Relaxed crystal structures

Fe2Al5 (C2/m), relaxed in r2SCAN:
{"group": "C2/m", "cell": {"a": 6.455, "b": 7.418, "c": 4.214, "beta": 91.6}, "sites": [["Fe", "4i", 0.8349, 0, 0.2489], ["Al", "8j", 0.1531, 0.1852, 0.2536], ["Al", "2b", 0, 0.5, 0]]}

Fe2Al5 (C2/m), no spin, relaxed in r2SCAN:
{"group": "C2/m", "cell": {"a": 6.438, "b": 7.326, "c": 4.186, "beta": 93.08}, "sites": [["Fe", "4i", 0.8385, 0, 0.2409], ["Al", "8j", 0.1574, 0.1824, 0.2545], ["Al", "2b", 0, 0.5, 0]]}

Fe3Al10 (P63/mmc), no spin, relaxed in r2SCAN:
{"group": "P6_3/mmc", "cell": {"a": 7.444, "c": 7.561}, "sites": [["Fe", "6h", 0.125, 0.25, 0.25], ["Al", "2a", 0, 0, 0], ["Al", "6h", 0.4576, 0.9152, 0.25], ["Al", "12k", 0.1988, 0.3976, 0.9347]]}

Fe2ZnAl5 (Pnnm), relaxed in r2SCAN:
{"group": "Pnnm", "cell": {"a": 6.255, "b": 6.186, "c": 6.408}, "sites": [["Fe", "4g", 0.3726, 0.3606, 0], ["Zn", "2c", 0, 0.5, 0], ["Al", "2d", 0.5, 0, 0], ["Al", "8h", 0.1665, 0.1636, 0.2508]]}

Fe2ZnAl5 (Pnnm), no spin, relaxed in r2SCAN:
{"group": "Pnnm", "cell": {"a": 6.323, "b": 6.254, "c": 6.135}, "sites": [["Fe", "4g", 0.3631, 0.3466, 0], ["Zn", "2c", 0, 0.5, 0], ["Al", "2d", 0.5, 0, 0], ["Al", "8h", 0.1642, 0.1582, 0.2589]]}

Fe2ZnGaAl4 (Pnnm), relaxed in r2SCAN:
{"group": "Pnnm", "cell": {"a": 6.261, "b": 6.149, "c": 6.407}, "sites": [["Fe", "4g", 0.3607, 0.3508, 0], ["Zn", "2c", 0, 0.5, 0], ["Ga", "2d", 0.5, 0, 0], ["Al", "8h", 0.1647, 0.1596, 0.2582]]}

MgFe2Al5 (Pnnm), relaxed in r2SCAN:
{"group": "Pnnm", "cell": {"a": 6.615, "b": 6.237, "c": 6.207}, "sites": [["Fe", "4g", 0.3805, 0.3558, 0], ["Mg", "2c", 0, 0.5, 0], ["Al", "2d", 0.5, 0, 0], ["Al", "8h", 0.1638, 0.1524, 0.2427]]}

Fe2ZnGaAl4 (Cmmm), relaxed in r2SCAN:
{"group": "Cmmm", "cell": {"a": 8.65, "b": 8.932, "c": 6.379}, "sites": [["Fe", "4g", 0.3637, 0, 0], ["Fe", "4j", 0, 0.1521, 0.5], ["Zn", "4e", 0.25, 0.25, 0], ["Ga", "4f", 0.25, 0.25, 0.5], ["Al", "8o", 0.1605, 0, 0.2618], ["Al", "8n", 0, 0.3346, 0.2384]]}

Fe2CuAl5 (Pnnm), relaxed in r2SCAN:
{"group": "Pnnm", "cell": {"a": 6.314, "b": 6.176, "c": 6.184}, "sites": [["Fe", "4g", 0.3793, 0.3588, 0], ["Cu", "2c", 0, 0.5, 0], ["Al", "2d", 0.5, 0, 0], ["Al", "8h", 0.174, 0.1671, 0.2541]]}
